Relaxed structures: I41/a CaWO4(112) on Fm-3m CaF2(111)

1 cell of CaWO4(112) on 4 of CaF2(111), with [11-1] along [1-21]; the film is strained by +3.9% and −1.3% in the plane and −0.6% along its normal. The learned potential PET-MAD placed the film on the substrate, for up to three pairs of terminations. DFT then relaxed up to 6 Å on each side of the interface, with the rest of the substrate held and the rest of the film rigid, and the same atoms of each slab alone.

The strained slab of I41/a CaWO4(112) alone (12 Ca, 48 O and 12 W atoms), relaxed in r2SCAN+rVV10:
72
Lattice="0 6.6465 0 -7.6747 0 0 0 0 32" pbc="T T F"
O -3.814 4.36 6.658
O -4.138 0.615 7.573
O -6.006 2.813 7.729
O -7.152 0.233 7.919
W -5.654 1.186 8.31
W -3.64 4.579 8.342
Ca -1.886 1.113 8.438
Ca -7.347 4.62 8.478
O -2.063 5.486 8.546
O -3.246 2.949 9.008
O -5.191 5.201 9.114
O -0.304 2.548 9.641
O -5.378 1.254 10.093
O -0.27 5.264 10.631
O -2.163 0.799 10.735
O -3.293 4.885 11.115
W -7.598 2.594 11.392
Ca -3.777 2.554 11.357
W -1.797 5.828 11.399
Ca -5.624 5.909 11.396
O -6.1 3.55 11.627
O -7.293 0.973 12.074
O -1.393 3.244 12.199
O -4.099 0.571 12.699
O -1.522 5.92 13.159
O -4.222 3.295 13.649
O -5.99 5.509 13.782
O -7.174 2.898 14.21
Ca -7.61 0.573 14.456
W -3.762 0.604 14.463
W -5.696 3.887 14.466
Ca -1.846 3.914 14.474
O -2.282 1.586 14.73
O -3.461 5.628 15.141
O -5.237 1.182 15.29
O -0.262 5.218 15.768
O -5.359 3.921 16.229
O -0.384 1.296 16.718
O -2.153 3.51 16.852
O -3.336 0.899 17.279
Ca -5.684 1.914 17.543
W -1.859 1.888 17.535
Ca -3.773 5.22 17.525
W -7.599 5.251 17.533
O -6.119 6.233 17.799
O -7.299 3.628 18.21
O -1.4 5.83 18.36
O -4.099 3.218 18.838
O -1.522 1.922 19.298
O -4.227 5.901 19.805
O -6.016 1.514 19.923
O -7.191 5.583 20.399
Ca -7.672 3.227 20.611
W -3.817 3.305 20.596
W -5.697 6.547 20.612
Ca -1.841 6.584 20.654
O -2.326 4.25 20.872
O -3.444 1.695 21.266
O -5.339 3.855 21.376
O -0.25 1.25 21.922
O -5.304 6.588 22.359
O -0.442 3.932 22.911
O -2.377 6.187 23
O -3.56 3.661 23.492
Ca -5.948 4.521 23.517
Ca -3.735 1.385 23.565
W -7.64 1.318 23.706
W -1.984 4.567 23.687
O -6.131 2.261 24.087
O -7.27 6.335 24.274
O -1.491 1.867 24.442
O -1.793 4.801 25.368
